Relaxed structures from a DFT study of interstitial Fe in HfZrO4 (P-1)

They can include metastable forms and reference structures, such as a clean host or a free molecule. Learned potentials proposed many of the starting structures, and made any amorphous part.

A periodic cell (FeHf12O48Zr12, charge +1, atomic moments summing to 3 μB), relaxed in r2SCAN:
73
Lattice="-6.0065 5.1987 -5.2178 -6.0416 -5.2094 -5.2139 -3.3502 0.0228 10.493" pbc="T T T"
O -8.531 -0.883 -7.017
Zr -10.256 0.219 -6.718
Hf -7.385 -2.405 -6.29
Hf -7.322 2.786 -6.258
O -9.057 1.725 -5.997
O -10.912 -1.286 -5.318
O -6.251 -3.929 -5.087
O -11.386 1.275 -5.083
O -6.256 1.271 -5.113
O -8.124 -1.759 -4.399
O -8.081 3.45 -4.374
Hf -9.839 -2.829 -4.118
Hf -9.8 2.378 -4.115
Zr -12.047 -0.221 -3.69
Zr -6.912 -0.239 -3.704
O -8.627 0.865 -3.409
O -10.448 -1.367 -2.705
O -5.312 -1.357 -2.727
O -5.307 3.844 -2.712
O -5.84 -3.847 -2.476
O -10.924 1.338 -2.48
O -5.79 1.352 -2.499
O -7.614 -0.883 -1.778
O -7.606 4.336 -1.755
O -2.488 -0.899 -1.748
O -12.713 -0.807 -1.737
Zr -9.332 0.213 -1.493
Zr -4.242 0.201 -1.519
Zr -14.448 0.229 -1.419
Hf -6.467 -2.405 -1.066
Hf -11.569 -2.319 -1.074
Hf -6.438 2.814 -1.068
O -8.216 -3.454 -0.771
O -8.161 1.742 -0.786
O -3.049 1.72 -0.809
O -10.014 -1.267 -0.079
O -4.897 -1.282 -0.1
O -10.488 1.28 0.136
O -5.365 1.263 0.122
O -7.212 -1.757 0.841
O -12.358 -1.729 0.837
O -7.169 3.435 0.853
Hf -8.926 -2.807 1.117
Hf -8.895 2.382 1.121
Zr -11.186 -0.211 1.545
Zr -6.023 -0.224 1.515
Zr -0.89 -0.21 1.536
O -7.787 -4.343 1.826
O -7.78 0.83 1.809
O -12.891 0.909 1.849
O -2.638 0.87 1.816
O -9.602 -1.355 2.522
O -4.448 -1.359 2.537
O -9.459 3.805 2.616
O -10.121 1.379 2.745
O -10.035 -3.84 2.814
O -4.962 1.347 2.765
O -6.782 -0.938 3.441
Zr -8.61 0.208 3.685
Zr -3.333 0.216 3.731
Hf -5.515 -2.454 4.169
O -7.322 1.839 4.366
O -7.263 -3.449 4.477
Fe -6.387 0.181 4.984
O -9.181 -1.28 5.145
O -3.967 -1.282 5.179
O -9.107 3.948 5.2
O -4.533 1.284 5.375
O -6.331 -1.643 6.033
Hf -8.045 -2.783 6.354
Hf -8.043 2.429 6.363
Zr -4.978 -0.223 6.965
O -6.807 0.889 7.015

A periodic cell (FeHf12O48Zr12, charge +1, atomic moments summing to 2.9 μB), relaxed in r2SCAN:
73
Lattice="-6.0065 5.1987 -5.2178 -6.0416 -5.2094 -5.2139 -3.3502 0.0228 10.493" pbc="T T T"
O -8.541 -0.826 -7.023
Zr -10.298 0.209 -6.719
Hf -7.394 -2.344 -6.337
Hf -7.174 2.846 -6.208
O -8.978 1.721 -5.99
O -10.923 -1.246 -5.287
O -6.339 -3.931 -5.174
O -11.349 1.319 -5.099
O -6.193 1.316 -5.072
O -8.079 -1.719 -4.391
O -8.043 3.458 -4.369
Hf -9.815 -2.772 -4.094
Hf -9.792 2.428 -4.088
Zr -12.033 -0.182 -3.664
Zr -6.911 -0.177 -3.681
O -8.626 0.9 -3.404
O -10.437 -1.311 -2.687
O -5.24 -1.333 -2.713
O -5.293 3.887 -2.688
O -5.887 -3.827 -2.525
O -10.926 1.4 -2.454
O -5.805 1.403 -2.469
Fe -3.272 -2.439 -2.43
O -12.748 -0.828 -1.754
O -7.582 -0.824 -1.772
O -7.611 4.367 -1.758
O -2.429 -0.757 -1.687
Zr -14.49 0.261 -1.503
Zr -9.344 0.257 -1.476
Zr -4.239 0.305 -1.47
Hf -6.445 -2.361 -1.062
Hf -11.58 -2.336 -1.042
Hf -6.454 2.855 -1.047
O -8.177 -3.409 -0.787
O -8.17 1.782 -0.764
O -3.071 1.838 -0.809
O -10.001 -1.226 -0.075
O -4.845 -1.248 -0.092
O -5.354 1.317 0.15
O -10.492 1.334 0.17
O -7.183 -1.698 0.832
O -7.191 3.507 0.848
O -12.313 -1.678 0.871
Hf -8.916 -2.755 1.113
Hf -8.901 2.433 1.138
Zr -0.894 -0.182 1.539
Zr -11.128 -0.166 1.567
Zr -5.997 -0.182 1.55
O -7.754 -4.28 1.814
O -7.728 0.915 1.836
O -2.636 0.893 1.797
O -12.882 0.995 1.867
O -9.567 -1.294 2.532
O -4.415 -1.321 2.537
O -9.514 3.909 2.567
O -10.07 -3.78 2.741
O -10.013 1.411 2.801
O -4.917 1.406 2.765
O -6.718 -0.833 3.477
Zr -3.331 0.272 3.738
Zr -8.428 0.274 3.75
Hf -5.55 -2.346 4.182
O -7.3 -3.411 4.429
O -7.257 1.803 4.475
O -9.165 -1.219 5.133
O -4.011 -1.229 5.17
O -9.031 4.004 5.208
O -4.451 1.333 5.367
O -6.375 -1.669 6.098
Hf -8.188 -2.764 6.196
Hf -7.975 2.45 6.394
Zr -5.09 -0.131 6.787
O -6.828 0.933 7.095

A periodic cell (FeHf12O48Zr12, charge +1, atomic moments summing to 1 μB), relaxed in r2SCAN:
73
Lattice="-6.0065 5.1987 -5.2178 -6.0416 -5.2094 -5.2139 -3.3502 0.0228 10.493" pbc="T T T"
O -8.513 -0.869 -7.017
Zr -10.25 0.217 -6.717
Hf -7.385 -2.408 -6.296
Hf -7.34 2.801 -6.285
O -9.074 1.749 -6.021
O -10.903 -1.285 -5.317
O -6.262 -3.944 -5.096
O -11.38 1.274 -5.084
O -6.283 1.278 -5.138
O -8.115 -1.762 -4.402
O -8.086 3.454 -4.388
Hf -9.83 -2.823 -4.115
Hf -9.811 2.386 -4.115
Zr -12.034 -0.229 -3.684
Zr -6.921 -0.229 -3.706
O -8.641 0.865 -3.422
O -10.445 -1.365 -2.7
O -5.305 -1.355 -2.731
O -5.306 3.842 -2.714
O -5.831 -3.844 -2.482
O -5.784 1.345 -2.511
O -10.937 1.357 -2.474
O -7.609 -0.869 -1.777
O -2.46 -0.861 -1.777
O -7.601 4.335 -1.761
O -12.731 -0.872 -1.737
Zr -9.342 0.222 -1.498
Zr -4.226 0.193 -1.51
Zr -14.44 0.224 -1.429
Hf -6.448 -2.386 -1.068
Hf -6.431 2.812 -1.072
O -8.164 -3.445 -0.781
O -8.158 1.747 -0.799
O -3.052 1.734 -0.822
O -10.016 -1.266 -0.086
O -4.875 -1.271 -0.096
O -10.492 1.287 0.123
O -5.361 1.27 0.127
O -12.358 -1.749 0.841
O -7.166 3.445 0.837
O -7.18 -1.74 0.857
Hf -8.893 -2.802 1.114
Hf -8.901 2.394 1.099
Zr -11.193 -0.213 1.523
Zr -6.01 -0.194 1.541
Zr -0.893 -0.222 1.531
O -7.768 -4.345 1.832
O -12.901 0.886 1.829
O -7.777 0.855 1.803
O -2.627 0.871 1.81
O -9.6 -1.354 2.509
O -4.45 -1.345 2.543
O -9.46 3.822 2.589
O -10.132 1.398 2.719
O -10.028 -3.837 2.803
O -4.933 1.355 2.761
O -6.774 -0.853 3.505
Zr -8.639 0.203 3.636
Zr -3.315 0.23 3.738
Hf -5.528 -2.404 4.174
Hf -5.512 2.841 4.162
O -7.261 1.712 4.447
O -7.27 -3.437 4.467
O -9.172 -1.285 5.147
O -3.954 -1.28 5.171
O -9.102 3.935 5.183
Fe -6.792 0.016 5.262
O -4.414 1.306 5.377
O -6.329 -1.684 6.074
Hf -8.058 2.427 6.348
Hf -8.074 -2.817 6.362
Zr -4.945 -0.184 6.887
O -6.81 0.878 7.021

A periodic cell (FeHf12O48Zr12, atomic moments summing to 2.1 μB), relaxed in r2SCAN:
73
Lattice="-6.0065 5.1987 -5.2178 -6.0416 -5.2094 -5.2139 -3.3502 0.0228 10.493" pbc="T T T"
O -8.6 -0.886 -6.993
Zr -10.4 0.256 -6.855
Hf -7.384 -2.403 -6.332
Hf -7.385 2.802 -6.304
O -9.083 1.656 -5.976
O -10.902 -1.275 -5.346
O -6.307 -3.94 -5.164
O -11.564 1.366 -5.195
O -6.239 1.302 -5.116
Fe -9.283 -0.285 -4.632
O -8.161 3.466 -4.448
O -8.072 -1.857 -4.318
Hf -9.919 2.387 -4.155
Zr -12.024 -0.162 -3.715
Zr -6.862 -0.168 -3.668
O -8.574 1.023 -3.342
O -10.412 -1.331 -2.762
O -5.368 3.867 -2.769
O -5.313 -1.36 -2.719
O -5.947 -3.803 -2.586
O -10.986 1.378 -2.467
O -5.807 1.388 -2.481
O -12.77 -0.859 -1.797
O -2.54 -0.9 -1.822
O -7.657 -0.791 -1.776
O -7.643 4.347 -1.794
Zr -14.515 0.234 -1.513
Zr -4.258 0.217 -1.519
Zr -9.392 0.267 -1.462
Hf -6.535 -2.356 -1.119
Hf -6.488 2.835 -1.075
O -8.279 -3.406 -0.843
O -3.065 1.734 -0.802
O -8.196 1.778 -0.775
O -4.941 -1.261 -0.11
O -10.074 -1.241 -0.098
O -5.411 1.272 0.112
O -10.513 1.313 0.155
O -12.385 -1.691 0.833
O -7.287 -1.696 0.793
O -7.197 3.489 0.809
Hf -8.981 -2.796 1.092
Hf -3.833 2.298 1.101
Hf -8.932 2.431 1.116
Zr -6.081 -0.219 1.522
Zr -0.955 -0.232 1.46
Zr -11.189 -0.183 1.561
O -7.8 -4.283 1.8
O -2.7 0.796 1.776
O -12.912 0.948 1.823
O -7.792 0.91 1.825
O -9.628 -1.331 2.518
O -4.505 -1.339 2.514
O -9.581 3.875 2.514
O -10.114 -3.824 2.748
O -4.97 1.38 2.739
O -10.099 1.377 2.771
O -6.803 -0.865 3.435
Zr -3.378 0.225 3.719
Zr -8.507 0.255 3.741
Hf -5.586 2.849 4.148
Hf -5.618 -2.354 4.159
O -7.324 -3.449 4.436
O -7.287 1.765 4.444
O -9.171 -1.254 5.122
O -4.034 -1.257 5.126
O -9.159 3.944 5.119
O -4.514 1.301 5.353
O -6.379 -1.688 6.03
Hf -8.11 -2.772 6.304
Hf -8.042 2.424 6.336
Zr -5.169 -0.199 6.757
O -6.88 0.916 7.058

A periodic cell (FeHf12O48Zr12, atomic moments summing to 2.1 μB), relaxed in r2SCAN:
73
Lattice="-6.0065 5.1987 -5.2178 -6.0416 -5.2094 -5.2139 -3.3502 0.0228 10.493" pbc="T T T"
Fe -9.66 -2.298 -7.295
O -8.457 -0.727 -6.861
Zr -10.293 0.316 -6.693
Hf -7.412 2.859 -6.323
Hf -7.287 -2.408 -6.237
O -9.141 1.852 -6.015
O -10.886 -1.28 -5.318
O -6.356 1.26 -5.172
O -6.251 -3.923 -5.061
O -11.428 1.296 -5.06
O -8.116 -1.786 -4.353
O -8.113 3.476 -4.379
Hf -9.852 -2.811 -4.054
Hf -9.85 2.428 -4.095
Zr -12.062 -0.211 -3.661
Zr -6.975 -0.215 -3.699
O -8.736 0.856 -3.431
O -10.494 -1.35 -2.667
O -5.363 -1.325 -2.688
O -5.304 3.857 -2.701
O -6.012 1.327 -2.557
O -5.886 -3.795 -2.468
O -10.994 1.386 -2.44
O -7.69 -0.864 -1.76
O -2.554 -0.824 -1.792
O -7.614 4.353 -1.752
O -12.786 -0.868 -1.73
Zr -9.402 0.248 -1.475
Zr -4.332 0.278 -1.514
Zr -14.496 0.246 -1.445
Hf -6.447 2.8 -1.065
Hf -6.508 -2.346 -1.042
O -8.206 1.761 -0.774
O -8.225 -3.439 -0.748
O -2.95 1.664 -0.702
O -4.956 -1.244 -0.056
O -10.082 -1.251 -0.043
O -10.525 1.307 0.165
O -5.393 1.312 0.161
O -7.207 3.491 0.834
O -12.435 -1.694 0.926
O -7.262 -1.705 0.857
Hf -8.943 2.43 1.12
Hf -8.958 -2.794 1.152
Zr -11.174 -0.169 1.58
Zr -6.055 -0.198 1.567
Zr -0.926 -0.197 1.554
O -7.782 0.913 1.836
O -2.649 0.877 1.848
O -7.77 -4.304 1.851
O -12.912 0.913 1.88
O -4.461 -1.323 2.549
O -9.584 3.893 2.544
O -9.588 -1.319 2.552
O -10.098 1.414 2.749
O -10.04 -3.825 2.808
O -4.947 1.38 2.794
O -6.782 -0.85 3.472
Zr -8.531 0.246 3.731
Zr -3.353 0.237 3.768
Hf -5.606 -2.346 4.191
Hf -5.581 2.836 4.211
O -7.313 -3.426 4.491
O -7.312 1.751 4.463
O -9.108 -1.23 5.2
O -4.029 -1.242 5.16
O -9.175 3.96 5.152
O -4.505 1.32 5.407
O -6.348 -1.68 6.097
Hf -8.176 2.402 6.252
Hf -8.064 -2.759 6.397
Zr -5.165 -0.166 6.818
O -6.88 1.014 7.126

A periodic cell (FeHf12O48Zr12, atomic moments summing to 3.7 μB), relaxed in r2SCAN:
73
Lattice="-6.0065 5.1987 -5.2178 -6.0416 -5.2094 -5.2139 -3.3502 0.0228 10.493" pbc="T T T"
O -8.645 -0.909 -7.027
Zr -10.489 0.213 -6.864
Hf -7.366 -2.403 -6.307
Hf -7.36 2.84 -6.324
O -9.107 1.753 -6.057
O -11 -1.311 -5.349
O -6.317 -3.924 -5.159
Fe -8.658 0 -5.198
O -11.521 1.315 -5.136
O -6.251 1.318 -5.098
O -8.149 -1.755 -4.375
O -8.154 3.46 -4.429
Hf -9.898 2.413 -4.139
Zr -12.072 -0.21 -3.71
Zr -6.774 -0.199 -3.586
O -8.604 0.935 -3.404
O -5.416 3.841 -2.776
O -5.249 -1.392 -2.659
O -10.468 -1.341 -2.716
O -6.007 -3.791 -2.575
O -10.976 1.36 -2.503
O -5.801 1.381 -2.458
O -12.788 -0.854 -1.782
O -7.639 -0.833 -1.753
O -2.499 -0.834 -1.786
O -7.653 4.364 -1.783
Zr -14.524 0.241 -1.502
Zr -9.401 0.222 -1.498
Zr -4.237 0.228 -1.478
Hf -6.51 -2.381 -1.068
Hf -6.52 2.818 -1.076
O -8.269 -3.417 -0.807
O -8.226 1.754 -0.788
O -3.064 1.761 -0.801
O -10.068 -1.252 -0.08
O -4.936 -1.265 -0.07
O -10.541 1.291 0.131
O -5.412 1.275 0.133
O -12.383 -1.713 0.838
O -7.273 -1.721 0.84
O -7.25 3.467 0.825
Hf -8.987 -2.796 1.108
Hf -8.967 2.406 1.11
Hf -3.86 2.377 1.096
Zr -6.084 -0.206 1.547
Zr -0.975 -0.205 1.464
Zr -11.207 -0.184 1.552
O -7.816 -4.317 1.794
O -2.718 0.846 1.77
O -12.967 0.878 1.804
O -7.819 0.89 1.83
O -4.495 -1.347 2.521
O -9.586 3.866 2.517
O -9.635 -1.325 2.552
O -10.11 -3.817 2.747
O -4.982 1.381 2.746
O -10.135 1.377 2.767
O -6.788 -0.848 3.47
Zr -3.385 0.242 3.723
Zr -8.528 0.248 3.756
Hf -5.615 -2.367 4.159
Hf -5.596 2.842 4.153
O -7.33 -3.442 4.426
O -7.313 1.777 4.44
O -4.039 -1.256 5.123
O -9.157 3.966 5.127
O -9.104 -1.276 5.175
O -4.522 1.302 5.358
O -6.342 -1.738 6.067
Hf -8.097 -2.782 6.329
Hf -8.045 2.427 6.34
Zr -5.176 -0.197 6.757
O -6.91 0.885 7.049

A periodic cell (FeHf12O48Zr12, charge -1, atomic moments summing to 1.1 μB), relaxed in r2SCAN:
73
Lattice="-6.0065 5.1987 -5.2178 -6.0416 -5.2094 -5.2139 -3.3502 0.0228 10.493" pbc="T T T"
O -8.516 -0.859 -6.98
Zr -10.275 0.204 -6.703
Hf -7.369 -2.404 -6.294
Hf -7.333 2.854 -6.296
O -9.088 1.769 -6.048
O -10.922 -1.265 -5.289
O -6.328 -3.933 -5.1
O -11.389 1.284 -5.071
O -6.263 1.274 -5.099
O -8.107 -1.749 -4.37
O -8.094 3.446 -4.364
Hf -9.833 -2.809 -4.098
Hf -9.825 2.405 -4.113
Zr -6.93 -0.209 -3.683
Zr -12.049 -0.213 -3.644
O -8.671 0.868 -3.414
O -10.452 -1.354 -2.685
O -5.357 -1.35 -2.692
O -5.314 3.831 -2.674
O -5.859 -3.846 -2.455
O -10.953 1.383 -2.462
O -5.854 1.362 -2.469
O -7.651 -0.864 -1.757
O -7.628 4.333 -1.762
O -12.704 -0.829 -1.686
O -2.436 -0.713 -1.63
Zr -9.376 0.23 -1.476
Zr -4.234 0.247 -1.492
Zr -14.485 0.232 -1.416
Hf -6.476 -2.376 -1.052
Hf -6.467 2.826 -1.038
O -8.181 -3.467 -0.766
O -8.187 1.75 -0.765
O -3.09 1.818 -0.799
O -10.017 -1.294 -0.071
O -4.904 -1.266 -0.088
O -10.523 1.268 0.146
O -5.377 1.295 0.147
O -7.227 -1.727 0.84
O -7.203 3.504 0.844
O -12.336 -1.823 0.887
Hf -8.945 -2.838 1.139
Hf -8.969 2.45 1.139
Zr -6.053 -0.2 1.545
Zr -0.89 -0.233 1.545
Zr -11.15 -0.302 1.568
O -13.008 0.753 1.765
O -7.779 0.899 1.842
O -2.632 0.879 1.808
Fe -11.586 2.184 1.803
O -7.743 -4.295 1.866
O -4.456 -1.333 2.513
O -9.542 -1.374 2.566
O -9.341 3.926 2.643
O -10.064 -3.826 2.791
O -10.099 1.351 2.78
O -4.94 1.369 2.763
O -6.76 -0.845 3.454
Zr -8.489 0.242 3.743
Zr -3.354 0.239 3.741
Hf -5.587 -2.35 4.166
Hf -5.56 2.802 4.197
O -7.314 -3.399 4.465
O -7.293 1.751 4.466
O -3.994 -1.268 5.109
O -9.176 -1.251 5.166
O -9.095 3.957 5.232
O -4.449 1.262 5.381
O -6.465 -1.612 6.023
Hf -8.132 -2.783 6.349
Hf -8.033 2.377 6.383
Zr -5.082 -0.293 6.885
O -6.885 0.861 7.098

A periodic cell (FeHf12O48Zr12, charge +2, atomic moments summing to 2 μB), relaxed in r2SCAN:
73
Lattice="-6.0065 5.1987 -5.2178 -6.0416 -5.2094 -5.2139 -3.3502 0.0228 10.493" pbc="T T T"
O -8.513 -0.861 -7.023
Zr -10.252 0.224 -6.713
Hf -7.39 -2.407 -6.299
Hf -7.352 2.808 -6.275
O -9.074 1.753 -6.018
O -10.902 -1.285 -5.318
O -6.255 -3.935 -5.096
O -11.382 1.274 -5.083
O -6.269 1.283 -5.145
O -8.101 -1.766 -4.409
O -8.09 3.461 -4.391
Hf -9.829 -2.819 -4.123
Hf -9.81 2.382 -4.116
Zr -12.033 -0.235 -3.687
Zr -6.918 -0.231 -3.704
O -8.631 0.866 -3.422
O -10.439 -1.371 -2.7
O -5.3 -1.354 -2.73
O -5.314 3.86 -2.705
O -5.838 -3.838 -2.482
O -10.929 1.339 -2.482
O -5.762 1.353 -2.515
O -7.6 -0.871 -1.776
O -2.457 -0.855 -1.791
O -7.61 4.334 -1.762
O -12.731 -0.894 -1.737
Zr -9.332 0.209 -1.501
Zr -4.233 0.183 -1.508
Zr -14.418 0.227 -1.419
Hf -6.449 -2.39 -1.06
Hf -6.432 2.815 -1.07
O -8.177 -3.441 -0.773
O -8.154 1.74 -0.797
O -3.056 1.736 -0.845
O -10.022 -1.276 -0.085
O -4.877 -1.267 -0.095
O -10.493 1.286 0.118
O -5.359 1.266 0.125
O -12.376 -1.751 0.832
O -7.166 3.441 0.834
O -7.177 -1.74 0.88
Hf -8.887 -2.802 1.116
Hf -8.89 2.39 1.089
Zr -11.217 -0.216 1.512
Zr -6.003 -0.183 1.539
Zr -0.904 -0.209 1.533
O -7.768 -4.352 1.838
O -12.902 0.908 1.83
O -7.78 0.851 1.819
O -2.634 0.873 1.81
O -4.473 -1.352 2.547
O -9.61 -1.349 2.502
O -9.444 3.815 2.6
O -10.148 1.406 2.707
O -10.018 -3.838 2.808
O -4.936 1.354 2.76
O -6.783 -0.837 3.57
Zr -8.701 0.214 3.607
Zr -3.317 0.231 3.735
Hf -5.502 -2.446 4.151
Hf -5.495 2.836 4.159
O -7.253 -3.435 4.476
O -7.252 1.647 4.472
O -9.148 -1.266 5.134
O -3.967 -1.283 5.177
O -9.1 3.934 5.189
Fe -6.792 0.011 5.262
O -4.437 1.288 5.39
O -6.335 -1.625 6.052
Hf -8.091 -2.813 6.365
Hf -8.084 2.468 6.373
Zr -4.885 -0.192 6.917
O -6.802 0.86 6.955

A periodic cell (FeHf12O48Zr12, charge +3, atomic moments summing to 2.9 μB), relaxed in r2SCAN:
73
Lattice="-6.0065 5.1987 -5.2178 -6.0416 -5.2094 -5.2139 -3.3502 0.0228 10.493" pbc="T T T"
O -8.505 -0.851 -7.023
Zr -10.254 0.223 -6.711
Hf -7.392 -2.407 -6.295
Hf -7.367 2.817 -6.268
O -9.083 1.763 -6.022
O -10.9 -1.286 -5.319
O -6.272 1.29 -5.154
O -6.251 -3.92 -5.099
O -11.384 1.273 -5.082
O -8.087 -1.767 -4.414
O -8.096 3.47 -4.397
Hf -9.826 -2.811 -4.131
Hf -9.811 2.38 -4.115
Hf -4.76 2.477 -4.122
Zr -12.031 -0.235 -3.69
Zr -6.921 -0.224 -3.697
O -8.627 0.869 -3.419
O -10.433 -1.372 -2.703
O -5.298 -1.354 -2.723
O -5.318 3.871 -2.706
O -5.843 -3.836 -2.48
O -10.926 1.329 -2.482
O -5.747 1.36 -2.516
O -7.595 -0.873 -1.772
O -2.455 -0.844 -1.812
O -7.615 4.33 -1.766
O -12.722 -0.889 -1.722
Zr -9.325 0.195 -1.503
Zr -4.242 0.173 -1.499
Zr -14.4 0.239 -1.412
Hf -11.526 -2.372 -1.066
Hf -6.453 -2.399 -1.053
Hf -6.432 2.817 -1.072
O -3.054 1.738 -0.868
O -8.191 -3.44 -0.768
O -8.149 1.732 -0.791
O -10.026 -1.291 -0.082
O -4.882 -1.265 -0.093
O -10.49 1.276 0.114
O -5.353 1.263 0.122
O -12.377 -1.783 0.838
O -7.157 3.431 0.839
O -7.177 -1.742 0.904
Hf -8.885 -2.802 1.112
Hf -8.874 2.38 1.081
Zr -11.232 -0.227 1.505
Zr -5.992 -0.172 1.528
Zr -0.912 -0.196 1.534
O -7.777 -4.364 1.838
O -7.781 0.839 1.84
O -12.91 0.903 1.815
O -2.639 0.875 1.807
O -4.489 -1.359 2.548
O -9.607 -1.349 2.507
O -9.424 3.808 2.612
O -10.168 1.415 2.695
O -10.021 -3.838 2.804
O -4.939 1.355 2.753
O -6.734 -0.784 3.636
Zr -8.766 0.234 3.586
Zr -3.315 0.224 3.729
Hf -5.476 -2.477 4.153
O -7.251 -3.403 4.47
O -7.255 1.623 4.465
O -9.114 -1.234 5.145
O -3.963 -1.292 5.188
O -9.103 3.944 5.191
Fe -6.793 0.011 5.263
O -4.471 1.257 5.378
O -6.332 -1.601 6.059
Hf -8.102 -2.815 6.377
Zr -4.819 -0.212 6.936
O -6.853 0.807 6.891

A periodic cell (FeHf24O96Zr24, charge +2, atomic moments summing to 2 μB), relaxed in r2SCAN:
145
Lattice="4.2063 -10.4216 -5.2528 -4.2767 -10.3946 5.2606 -6.9153 -0.0147 -10.4522" pbc="T T T"
Zr -3.645 -10.678 -14.183
O -2.534 -9.093 -13.013
O -4.33 -11.317 -12.262
O -4.304 -6.093 -12.262
Zr -0.98 -10.282 -11.99
Hf -3.154 -7.617 -11.568
Hf -3.175 -12.829 -11.548
O -4.874 -13.9 -11.253
O -4.852 -8.697 -11.267
O -6.78 -16.923 -10.585
O -6.712 -11.713 -10.561
O -1.596 -11.714 -10.585
O -6.685 -6.498 -10.558
O -6.684 -1.305 -10.562
O -2 -9.153 -10.386
O -3.876 -6.971 -9.664
O -3.977 -17.399 -9.553
O -3.906 -12.169 -9.649
Hf -5.864 -18.441 -9.482
Hf -5.623 -13.24 -9.363
Hf -5.607 -8.033 -9.365
Hf -0.479 -8.005 -9.386
Hf -5.593 -2.831 -9.371
Zr -7.904 -15.834 -8.928
Zr -2.67 -15.776 -8.947
Zr -7.829 -10.653 -8.925
Zr -2.716 -10.645 -8.94
Zr -7.811 -5.432 -8.908
Zr -2.701 -5.443 -8.95
O -4.439 -9.547 -8.654
O 0.681 -9.542 -8.732
O -4.423 -4.342 -8.662
O -4.439 -14.761 -8.646
O -6.293 -16.981 -7.97
O -1.131 -11.786 -7.972
O -1.106 -6.577 -7.986
O -6.255 -11.779 -7.942
O -6.237 -6.578 -7.932
O -6.215 -1.352 -7.947
Fe -3.961 -18.228 -7.839
O -1.618 -9.058 -7.752
O -6.765 -14.261 -7.713
O -1.641 -14.285 -7.737
O -6.751 -9.06 -7.699
O -6.725 -3.851 -7.712
O 1.699 -11.29 -7.054
O -3.479 -16.597 -7.04
O -8.568 -11.295 -7.008
O -3.432 -11.295 -7.022
O -8.537 -6.094 -6.952
O -3.417 -6.09 -7.03
Zr -0.045 -10.205 -6.776
Zr -5.229 -15.365 -6.735
Zr -5.155 -10.194 -6.735
Zr -5.14 -4.991 -6.745
Hf -7.407 -12.791 -6.294
Hf -2.263 -12.806 -6.313
Hf -7.378 -7.631 -6.299
Hf -2.25 -7.604 -6.319
O -3.95 -19.055 -6.123
O 1.123 -8.67 -6.081
O -9.113 -13.876 -5.998
O -3.968 -13.926 -6.027
O -9.137 -8.674 -6.002
O -3.98 -8.666 -6.02
O -3.95 -3.468 -6.035
O -0.694 -11.694 -5.353
O -0.685 -6.487 -5.352
O -5.834 -16.897 -5.348
O -0.621 -16.855 -5.292
O -5.82 -11.697 -5.321
O -5.857 -6.483 -5.297
O -6.313 -14.334 -5.103
O -1.172 -14.332 -5.122
O -6.299 -9.134 -5.077
O -1.171 -9.139 -5.127
O -6.261 -3.922 -5.1
O -1.144 -3.923 -5.124
O -2.997 -17.356 -4.422
O -3.02 -12.155 -4.426
O 2.113 -12.175 -4.438
O -8.164 -12.106 -4.397
O 2.135 -6.975 -4.446
O -3.005 -6.94 -4.417
O -2.983 -1.736 -4.432
Hf 0.401 -8.03 -4.152
Hf -4.726 -13.241 -4.13
Hf 0.394 -13.231 -4.145
Hf -4.702 -8.019 -4.117
Hf -4.682 -2.808 -4.136
Zr -1.824 -15.807 -3.685
Zr -6.903 -10.667 -3.689
Zr -1.814 -10.638 -3.719
Zr -1.793 -5.429 -3.71
O 1.56 -9.553 -3.454
O 1.567 -14.753 -3.432
O -3.565 -14.736 -3.416
O -3.554 -9.544 -3.423
O -8.654 -9.435 -3.384
O -3.527 -4.32 -3.423
O -0.257 -16.972 -2.713
O -5.368 -11.77 -2.711
O -0.237 -11.774 -2.732
O -0.21 -6.566 -2.735
O -5.322 -6.544 -2.671
O -0.754 -19.466 -2.512
O -5.877 -14.252 -2.482
O -0.738 -14.263 -2.495
O -0.731 -9.056 -2.498
O -5.842 -9.05 -2.454
O -0.705 -3.848 -2.5
O -2.574 -16.476 -1.792
O -7.694 -11.27 -1.779
O -2.53 -11.29 -1.79
O -2.501 -6.069 -1.778
Zr -4.304 -15.379 -1.499
Zr 0.85 -15.396 -1.522
Zr -4.229 -10.197 -1.496
Zr 0.852 -10.192 -1.522
Zr -4.211 -4.958 -1.501
Zr 0.872 -4.984 -1.514
Hf -1.451 -18.009 -1.126
Hf -6.51 -12.791 -1.061
Hf -1.369 -12.805 -1.075
Hf -1.341 -7.592 -1.081
Hf -1.334 -2.391 -1.087
Hf -6.269 -7.59 -0.941
O -3.095 -13.872 -0.79
O -3.076 -8.646 -0.787
O -3.053 -3.447 -0.795
O -4.941 -11.671 -0.092
O -0.39 -19.583 0.068
O -0.277 -14.346 0.12
O -0.256 -9.135 0.12
O -0.246 -3.928 0.121
O -5.352 -9.109 0.161
O -2.123 -12.144 0.817
O -2.063 -6.953 0.849
Hf -3.848 -13.211 1.103
Hf -3.766 -8.008 1.154
Zr -6.068 -10.62 1.55
O -2.688 -14.726 1.818
O -2.643 -9.542 1.819
O -4.48 -11.754 2.523
Zr -3.394 -10.209 3.714
